Relaxed structures: AgMg(110) on Li-ended LiAlO2(101) (γ-LiAlO2 structure)

The metal film is strained to fit the substrate, and the learned potential PET-MAD placed it. DFT then relaxed the substrate's upper half and the film's two nearest planes, with the rest of the film rigid.

The interface (32 Ag, 36 Al, 36 Li, 32 Mg and 72 O atoms), relaxed in r2SCAN+rVV10:
208
Lattice="-8.0807 5.1427 0 -8.0807 -10.2854 0 0 0 31.666" pbc="T T F"
O -13.043 -3.844 5.5
O -4.962 -3.844 5.5
O -4.962 1.299 5.5
O -7.016 -5.974 5.919
O -7.016 -0.831 5.919
O -7.016 4.312 5.919
Al -14.522 -4.403 6.029
Al -6.441 -4.403 6.029
Al -6.441 0.74 6.029
O -10.341 -4.246 6.5
O -10.341 0.897 6.5
O -2.26 0.896 6.5
Al -11.905 -3.437 6.714
Al -3.824 -3.437 6.714
Al -3.824 1.706 6.714
Al -10.308 -5.906 6.811
Al -10.308 -0.763 6.811
Al -2.227 -0.763 6.811
O -11.701 -6.849 6.876
O -11.701 -1.706 6.876
O -3.62 -1.706 6.876
O -7.287 -8.594 7.191
O -7.287 -3.451 7.191
O -7.287 1.692 7.191
Al -7.358 -6.844 7.348
Al -7.358 -1.701 7.348
Al -7.358 3.442 7.348
Li -9.127 -8.687 7.747
O -9.054 -6.59 7.739
Li -9.127 -3.544 7.747
O -9.054 -1.447 7.739
Li -9.127 1.598 7.747
O -9.054 3.696 7.739
O -12.467 -4.055 8.312
O -4.386 -4.056 8.312
O -4.386 1.087 8.312
Li -12.678 -6.107 8.351
Li -12.678 -0.965 8.351
Li -4.598 -0.965 8.351
O -6.369 -6.605 8.8
O -6.369 -1.463 8.8
O -6.369 3.68 8.8
Li -14.236 -3.502 8.861
Li -6.155 -3.502 8.861
Li -6.155 1.641 8.861
O -9.837 -8.794 9.534
Li -9.802 -6.755 9.482
O -9.837 -3.651 9.534
Li -9.802 -1.612 9.482
Li -1.721 -1.612 9.482
O -9.837 1.491 9.534
Al -11.473 -4.231 9.764
Al -3.392 -4.231 9.764
Al -3.392 0.911 9.764
O -11.474 -5.992 9.971
O -11.475 -0.849 9.971
O -3.394 -0.849 9.971
O -15.194 -4.277 10.343
O -7.113 -4.277 10.343
O -7.113 0.866 10.343
Al -6.919 -6.032 10.374
Al -6.919 -0.89 10.374
Al -6.919 4.253 10.374
Al -8.608 -8.615 10.778
O -8.402 -6.861 10.824
Al -8.608 -3.472 10.778
O -8.402 -1.718 10.824
Al -8.608 1.671 10.778
O -8.402 3.424 10.824
O -12.164 -3.424 11.161
O -4.083 -3.424 11.161
O -4.083 1.718 11.161
Al -12.158 -6.813 11.372
Al -12.158 -1.671 11.372
Al -4.077 -1.671 11.372
O -13.786 -6.22 11.639
O -5.696 -6.207 11.627
O -5.701 -1.066 11.632
Li -13.812 -4.179 11.796
Li -5.727 -4.202 11.776
Li -5.725 0.98 11.846
O -9.195 -9.203 12.323
O -9.185 -4.054 12.334
Li -1.263 -0.938 12.342
Li -9.348 -6.125 12.365
Li -9.312 -0.98 12.37
O -9.133 1.059 12.354
O -11.175 -6.635 12.825
Li -10.981 -3.544 12.813
Li -2.872 -3.538 12.777
O -11.106 -1.503 12.775
O -3.071 -1.473 12.796
Li -2.9 1.621 12.844
Li -6.513 -1.693 13.215
Li -6.504 -6.762 13.277
O -14.615 -3.607 13.41
O -6.536 -3.639 13.384
Li -6.469 3.583 13.356
O -6.489 1.549 13.547
Al -8.148 -9.36 13.736
Al -8.145 -4.263 13.747
Al -8.11 0.922 13.781
O -8.149 -6.02 13.926
O -8.143 4.3 13.944
O -7.981 -0.827 14.09
O -3.799 -4.291 14.264
Al -11.636 -0.917 14.347
Al -11.673 -6.032 14.408
O -11.919 -4.272 14.363
Al -3.636 -0.892 14.363
O -3.859 0.876 14.4
Al -13.441 -3.461 14.744
Al -5.316 -3.494 14.661
O -13.148 -1.708 14.753
O -5.132 -1.723 14.765
O -13.182 -6.793 14.919
Al -5.312 1.748 14.868
O -8.891 -8.58 15.14
O -8.822 -3.471 15.182
O -8.806 1.704 15.207
Al -8.864 3.486 15.337
Al -8.799 -6.805 15.402
Al -8.772 -1.724 15.452
O -10.356 -1.004 15.535
Li -6.385 -0.602 15.539
O -10.419 -6.169 15.613
O -2.4 -1.083 15.557
Li -10.517 0.95 15.673
Li -10.499 -4.216 15.777
Li -2.435 0.902 15.785
Li -5.986 -5.8 15.989
O -14.207 -4.011 16.186
O -5.939 -4.021 16.163
Li -13.847 -5.743 16.437
O -5.988 1.119 16.381
Li -7.904 -9.588 16.458
Li -7.681 -4.406 16.642
O -7.666 -6.359 16.652
Li -7.995 0.604 16.708
O -7.644 -1.315 16.765
O -7.999 3.972 16.791
Li -5.796 -2.423 16.976
Li -6.543 -7.713 17.133
Li -6.914 2.577 17.161
Mg -5.099 0.964 18.237
Mg -9.163 3.761 18.421
Mg -7.738 -1.406 18.732
Mg -11.237 -6.66 18.864
Ag -8.271 -6.792 19.075
Mg -11.133 1.107 19.132
Ag -12.224 -4.038 19.237
Ag -10.521 -1.622 19.221
Ag -4.058 -1.453 19.188
Ag -2.176 1.039 19.191
Mg -9.265 -4.123 19.31
Mg -5.215 -6.51 19.362
Mg -15.098 -4.174 19.427
Ag -6.16 -3.826 19.355
Ag -8.193 1.338 19.38
Ag -5.954 3.471 19.419
Ag -6.125 -0.223 20.829
Ag -8.361 4.639 21.228
Ag -10.248 -5.535 21.445
Ag -8.032 -2.733 21.425
Ag -4.043 2.324 21.399
Mg -9.084 -8.048 21.474
Mg -7.225 -5.393 21.469
Mg -9.177 -0.257 21.459
Ag -12.146 -0.176 21.537
Mg -3.142 -0.233 21.517
Ag -10.151 2.349 21.47
Mg -13.177 -5.381 21.571
Ag -14.126 -2.766 21.608
Mg -11.137 -2.848 21.58
Mg -5.068 -2.719 21.559
Mg -7.032 2.256 21.646
Mg -11.144 -6.687 23.831
Ag -8.114 -6.687 23.831
Mg -15.185 -4.116 23.831
Ag -12.154 -4.116 23.831
Mg -9.124 -4.116 23.831
Ag -6.094 -4.116 23.831
Mg -13.165 -1.544 23.831
Ag -10.134 -1.544 23.831
Mg -7.104 -1.544 23.831
Ag -4.074 -1.544 23.831
Mg -11.144 1.027 23.831
Ag -8.114 1.027 23.831
Mg -5.084 1.027 23.831
Ag -2.054 1.027 23.831
Mg -9.124 3.598 23.831
Ag -6.094 3.598 23.831
Mg -9.124 -7.973 26.156
Mg -13.165 -5.402 26.156
Ag -10.134 -5.401 26.156
Mg -7.104 -5.401 26.156
Ag -14.175 -2.83 26.156
Mg -11.144 -2.83 26.156
Ag -8.114 -2.83 26.156
Mg -5.084 -2.83 26.156
Ag -12.154 -0.259 26.156
Mg -9.124 -0.259 26.156
Ag -6.094 -0.259 26.156
Mg -3.064 -0.259 26.156
Ag -10.134 2.313 26.156
Mg -7.104 2.313 26.156
Ag -4.074 2.313 26.156
Ag -8.114 4.884 26.156

The substrate's slab alone (36 Al, 36 Li and 72 O atoms), relaxed in r2SCAN+rVV10:
144
Lattice="-8.0807 5.1427 0 -8.0807 -10.2854 0 0 0 31.666" pbc="T T F"
O -13.043 -3.844 5.5
O -4.962 -3.844 5.5
O -4.962 1.299 5.5
O -7.016 -5.974 5.919
O -7.016 -0.831 5.919
O -7.016 4.312 5.919
Al -14.522 -4.403 6.029
Al -6.441 -4.403 6.029
Al -6.441 0.74 6.029
O -10.341 -4.246 6.5
O -10.341 0.897 6.5
O -2.26 0.896 6.5
Al -11.905 -3.437 6.714
Al -3.824 -3.437 6.714
Al -3.824 1.706 6.714
Al -10.308 -5.906 6.811
Al -10.308 -0.763 6.811
Al -2.227 -0.763 6.811
O -11.701 -6.849 6.876
O -11.701 -1.706 6.876
O -3.62 -1.706 6.876
O -7.287 -8.594 7.191
O -7.287 -3.451 7.191
O -7.287 1.692 7.191
Al -7.358 -6.844 7.348
Al -7.358 -1.701 7.348
Al -7.358 3.442 7.348
Li -9.127 -8.687 7.747
O -9.054 -6.59 7.739
Li -9.127 -3.544 7.747
O -9.054 -1.447 7.739
Li -9.127 1.598 7.747
O -9.054 3.696 7.739
O -12.467 -4.055 8.312
O -4.386 -4.056 8.312
O -4.386 1.087 8.312
Li -12.678 -6.107 8.351
Li -12.678 -0.965 8.351
Li -4.598 -0.965 8.351
O -6.369 -6.605 8.8
O -6.369 -1.463 8.8
O -6.369 3.68 8.8
Li -14.236 -3.502 8.861
Li -6.155 -3.502 8.861
Li -6.155 1.641 8.861
O -9.837 -8.794 9.534
Li -9.802 -6.755 9.482
O -9.837 -3.651 9.534
Li -9.802 -1.612 9.482
Li -1.721 -1.612 9.482
O -9.837 1.491 9.534
Al -11.473 -4.231 9.764
Al -3.392 -4.231 9.764
Al -3.392 0.911 9.764
O -11.474 -5.992 9.971
O -11.475 -0.849 9.971
O -3.394 -0.849 9.971
O -15.194 -4.277 10.343
O -7.113 -4.277 10.343
O -7.113 0.866 10.343
Al -6.919 -6.032 10.374
Al -6.919 -0.89 10.374
Al -6.919 4.253 10.374
Al -8.608 -8.615 10.778
O -8.402 -6.861 10.824
Al -8.608 -3.472 10.778
O -8.402 -1.718 10.824
Al -8.608 1.671 10.778
O -8.402 3.424 10.824
O -12.164 -3.424 11.161
O -4.083 -3.424 11.161
O -4.083 1.718 11.161
Al -12.158 -6.813 11.372
Al -12.158 -1.671 11.372
Al -4.077 -1.671 11.372
O -13.78 -6.212 11.632
O -5.7 -6.213 11.633
O -5.7 -1.07 11.631
Li -13.807 -4.184 11.821
Li -5.726 -4.187 11.818
Li -5.727 0.96 11.817
O -9.173 -9.2 12.34
O -9.176 -4.06 12.338
O -9.169 1.077 12.34
Li -9.322 -6.124 12.363
Li -9.316 -0.979 12.368
Li -1.239 -0.977 12.364
O -11.132 -6.631 12.79
Li -10.983 -3.541 12.802
Li -2.897 -3.538 12.798
O -11.128 -1.492 12.787
O -3.048 -1.488 12.788
Li -2.901 1.604 12.801
Li -6.489 -6.775 13.284
Li -6.49 -1.646 13.268
Li -6.489 3.515 13.282
O -14.597 -3.62 13.471
O -6.521 -3.625 13.464
O -6.518 1.529 13.463
Al -8.134 -4.251 13.748
Al -8.132 -9.387 13.752
Al -8.128 0.897 13.754
O -8.109 -6.011 13.951
O -8.086 -0.862 13.971
O -8.106 4.28 13.955
O -3.843 -4.287 14.345
Al -11.652 -6.052 14.366
O -11.925 -4.285 14.359
Al -11.656 -0.91 14.359
Al -3.57 -0.909 14.365
O -3.843 0.858 14.354
O -13.156 -6.841 14.792
Al -13.421 -3.442 14.8
Al -5.34 -3.45 14.787
O -13.159 -1.695 14.789
O -5.075 -1.704 14.777
Al -5.34 1.699 14.791
O -8.832 -8.612 15.194
O -8.837 -3.473 15.187
O -8.843 1.672 15.188
Al -8.763 -6.828 15.409
Al -8.773 -1.693 15.411
Al -8.763 3.453 15.407
O -10.389 -6.184 15.565
Li -10.488 -4.242 15.633
O -10.393 -1.036 15.558
O -2.305 -1.034 15.565
Li -10.495 0.906 15.619
Li -2.408 0.91 15.627
Li -6.145 -0.644 15.846
Li -14.151 -5.79 15.94
Li -6.048 -5.785 15.964
O -14.11 -3.985 16.298
O -6.019 -3.978 16.294
O -6.048 1.144 16.276
Li -7.814 -9.685 16.535
Li -7.804 -4.523 16.54
Li -7.849 0.607 16.554
O -7.67 -6.396 16.697
O -7.692 -1.269 16.709
O -7.659 3.872 16.692
Li -6.573 -7.705 17.264
Li -6.512 -2.53 17.253
Li -6.543 2.573 17.262

The substrate's slab alone (36 Al, 36 Li and 72 O atoms), relaxed in r2SCAN+rVV10:
144
Lattice="-8.0807 5.1427 0 -8.0807 -10.2854 0 0 0 31.666" pbc="T T F"
O -13.043 -3.844 5.5
O -4.962 -3.844 5.5
O -4.962 1.299 5.5
O -7.016 -5.974 5.919
O -7.016 -0.831 5.919
O -7.016 4.312 5.919
Al -14.522 -4.403 6.029
Al -6.441 -4.403 6.029
Al -6.441 0.74 6.029
O -10.341 -4.246 6.5
O -10.341 0.897 6.5
O -2.26 0.896 6.5
Al -11.905 -3.437 6.714
Al -3.824 -3.437 6.714
Al -3.824 1.706 6.714
Al -10.308 -5.906 6.811
Al -10.308 -0.763 6.811
Al -2.227 -0.763 6.811
O -11.701 -6.849 6.876
O -11.701 -1.706 6.876
O -3.62 -1.706 6.876
O -7.287 -8.594 7.191
O -7.287 -3.451 7.191
O -7.287 1.692 7.191
Al -7.358 -6.844 7.348
Al -7.358 -1.701 7.348
Al -7.358 3.442 7.348
Li -9.127 -8.687 7.747
O -9.054 -6.59 7.739
Li -9.127 -3.544 7.747
O -9.054 -1.447 7.739
Li -9.127 1.598 7.747
O -9.054 3.696 7.739
O -12.467 -4.055 8.312
O -4.386 -4.056 8.312
O -4.386 1.087 8.312
Li -12.678 -6.107 8.351
Li -12.678 -0.965 8.351
Li -4.598 -0.965 8.351
O -6.369 -6.605 8.8
O -6.369 -1.463 8.8
O -6.369 3.68 8.8
Li -14.236 -3.502 8.861
Li -6.155 -3.502 8.861
Li -6.155 1.641 8.861
O -9.837 -8.794 9.534
Li -9.802 -6.755 9.482
O -9.837 -3.651 9.534
Li -9.802 -1.612 9.482
Li -1.721 -1.612 9.482
O -9.837 1.491 9.534
Al -11.473 -4.231 9.764
Al -3.392 -4.231 9.764
Al -3.392 0.911 9.764
O -11.474 -5.992 9.971
O -11.475 -0.849 9.971
O -3.394 -0.849 9.971
O -15.194 -4.277 10.343
O -7.113 -4.277 10.343
O -7.113 0.866 10.343
Al -6.919 -6.032 10.374
Al -6.919 -0.89 10.374
Al -6.919 4.253 10.374
Al -8.608 -8.615 10.778
O -8.402 -6.861 10.824
Al -8.608 -3.472 10.778
O -8.402 -1.718 10.824
Al -8.608 1.671 10.778
O -8.402 3.424 10.824
O -12.164 -3.424 11.161
O -4.083 -3.424 11.161
O -4.083 1.718 11.161
Al -12.158 -6.813 11.372
Al -12.158 -1.671 11.372
Al -4.077 -1.671 11.372
O -13.781 -6.213 11.632
O -5.7 -6.213 11.632
O -5.7 -1.07 11.632
Li -13.807 -4.185 11.82
Li -5.726 -4.185 11.82
Li -5.726 0.958 11.82
O -9.173 -9.204 12.339
O -9.173 -4.061 12.339
O -9.173 1.082 12.339
Li -9.32 -6.123 12.364
Li -9.32 -0.981 12.364
Li -1.24 -0.981 12.364
O -11.13 -6.634 12.789
Li -10.982 -3.541 12.801
Li -2.901 -3.541 12.801
O -11.13 -1.491 12.789
O -3.049 -1.491 12.789
Li -2.901 1.602 12.801
Li -6.485 -6.777 13.284
Li -6.485 -1.634 13.284
Li -6.485 3.508 13.284
O -14.596 -3.622 13.47
O -6.515 -3.622 13.47
O -6.515 1.521 13.47
Al -8.129 -9.393 13.748
Al -8.129 -4.25 13.748
Al -8.129 0.892 13.748
O -8.104 -6.011 13.953
O -8.104 -0.868 13.953
O -8.104 4.275 13.953
Al -11.65 -6.056 14.365
O -11.921 -4.289 14.357
O -3.84 -4.289 14.357
Al -11.65 -0.913 14.365
Al -3.57 -0.913 14.365
O -3.84 0.854 14.357
O -13.153 -6.845 14.791
Al -13.419 -3.449 14.798
Al -5.338 -3.449 14.798
O -13.153 -1.702 14.791
O -5.072 -1.702 14.791
Al -5.338 1.693 14.798
O -8.83 -8.618 15.19
O -8.83 -3.475 15.19
O -8.83 1.667 15.19
Al -8.762 -6.836 15.406
Al -8.762 -1.693 15.406
Al -8.762 3.45 15.406
O -10.385 -6.185 15.564
Li -10.483 -4.241 15.626
O -10.385 -1.042 15.564
O -2.305 -1.042 15.564
Li -10.483 0.902 15.626
Li -2.402 0.902 15.626
Li -14.128 -5.797 15.963
Li -6.047 -5.797 15.963
Li -6.047 -0.655 15.963
O -14.105 -3.992 16.298
O -6.025 -3.992 16.298
O -6.025 1.151 16.298
Li -7.811 -9.691 16.524
Li -7.811 -4.548 16.524
Li -7.811 0.595 16.524
O -7.668 -6.411 16.697
O -7.668 -1.269 16.697
O -7.668 3.874 16.697
Li -6.571 -7.715 17.267
Li -6.571 -2.572 17.267
Li -6.571 2.57 17.267

The strained film alone (32 Ag and 32 Mg atoms), relaxed in r2SCAN+rVV10:
64
Lattice="-8.0807 5.1427 0 -8.0807 -10.2854 0 0 0 31.666" pbc="T T F"
Mg -11.362 -7.047 19.361
Mg -15.402 -4.475 19.361
Mg -9.342 -4.475 19.361
Mg -13.382 -1.904 19.361
Mg -7.321 -1.904 19.361
Mg -11.362 0.667 19.361
Mg -5.301 0.667 19.361
Mg -9.342 3.239 19.361
Ag -8.326 -7.047 19.577
Ag -12.367 -4.476 19.577
Ag -6.306 -4.476 19.577
Ag -10.346 -1.904 19.577
Ag -4.286 -1.904 19.577
Ag -8.326 0.667 19.577
Ag -2.266 0.667 19.577
Ag -6.306 3.238 19.577
Ag -10.346 -5.767 21.711
Ag -14.386 -3.196 21.711
Ag -8.326 -3.196 21.711
Ag -12.366 -0.624 21.711
Ag -6.306 -0.624 21.711
Ag -10.346 1.947 21.711
Ag -4.285 1.947 21.711
Ag -8.326 4.518 21.711
Mg -9.336 -8.338 21.822
Mg -13.376 -5.766 21.822
Mg -7.315 -5.766 21.822
Mg -11.356 -3.195 21.822
Mg -5.295 -3.195 21.822
Mg -9.335 -0.624 21.822
Mg -3.275 -0.624 21.822
Mg -7.315 1.948 21.822
Mg -11.356 -7.054 24.107
Ag -8.326 -7.054 24.107
Mg -15.396 -4.483 24.107
Ag -12.366 -4.483 24.107
Mg -9.336 -4.483 24.107
Ag -6.306 -4.483 24.107
Mg -13.376 -1.911 24.107
Ag -10.346 -1.911 24.107
Mg -7.315 -1.911 24.107
Ag -4.285 -1.911 24.107
Mg -11.356 0.66 24.107
Ag -8.326 0.66 24.107
Mg -5.295 0.66 24.107
Ag -2.265 0.66 24.107
Mg -9.336 3.231 24.107
Ag -6.306 3.231 24.107
Mg -9.336 -8.34 26.432
Mg -13.376 -5.768 26.432
Ag -10.346 -5.768 26.432
Mg -7.315 -5.768 26.432
Ag -14.386 -3.197 26.432
Mg -11.356 -3.197 26.432
Ag -8.326 -3.197 26.432
Mg -5.295 -3.197 26.432
Ag -12.366 -0.626 26.432
Mg -9.336 -0.626 26.432
Ag -6.305 -0.626 26.432
Mg -3.275 -0.626 26.432
Ag -10.346 1.946 26.432
Mg -7.315 1.946 26.432
Ag -4.285 1.946 26.432
Ag -8.326 4.517 26.432
